Relaxed structures: P63/mmc CaIn2P2(0001) on P-3m1 MgI2(0001)

1 cell of CaIn2P2(0001) on 1 of MgI2(0001), with [2-1-10] along [11-20]; the film is strained by +3.0% and +3.0% in the plane and −1.7% along its normal. The learned potential PET-MAD placed the film on the substrate, for up to three pairs of terminations. DFT then relaxed up to 6 Å on each side of the interface, with the rest of the substrate held and the rest of the film rigid, and the same atoms of each slab alone.

The interface (3 Ca, 6 I, 6 In, 3 Mg and 6 P atoms), relaxed in r2SCAN+rVV10:
24
Lattice="4.1553 0 0 -2.0777 3.5986 0 0 0 56" pbc="T T F"
I 2.075 1.196 6.603
Mg 2.073 3.593 8.256
I -0.005 2.395 9.917
I 2.078 1.2 13.437
Mg 0 0 15.103
I 0 2.399 16.769
I 2.095 1.228 20.234
Mg 0.019 0.03 21.891
I 0.019 2.432 23.576
In 2.123 1.236 26.446
P 0.049 0.035 27.575
Ca 0.047 2.436 29.358
P 2.128 1.236 31.111
In 0.051 0.036 32.246
In 0.051 0.035 35.028
P 2.129 1.235 36.163
Ca 0.052 2.434 37.916
P 0.051 0.035 39.671
In 2.128 1.235 40.806
In 2.128 1.235 43.588
P 0.051 0.036 44.722
Ca 0.053 2.438 46.492
P 2.13 1.24 48.186
In 0.051 0.035 49.406

The strained slab of P63/mmc CaIn2P2(0001) alone (3 Ca, 6 In and 6 P atoms), relaxed in r2SCAN+rVV10:
15
Lattice="4.1553 0 0 -2.0777 3.5986 0 0 0 36" pbc="T T F"
In 2.125 1.242 6.521
P 0.048 0.043 7.684
Ca 0.047 2.442 9.443
P 2.125 1.243 11.194
In 0.048 0.044 12.329
In 0.048 0.043 15.111
P 2.126 1.242 16.246
Ca 0.049 2.442 18
P 0.048 0.043 19.754
In 2.126 1.242 20.889
In 2.126 1.243 23.671
P 0.048 0.043 24.806
Ca 0.051 2.446 26.575
P 2.127 1.247 28.269
In 0.048 0.043 29.49
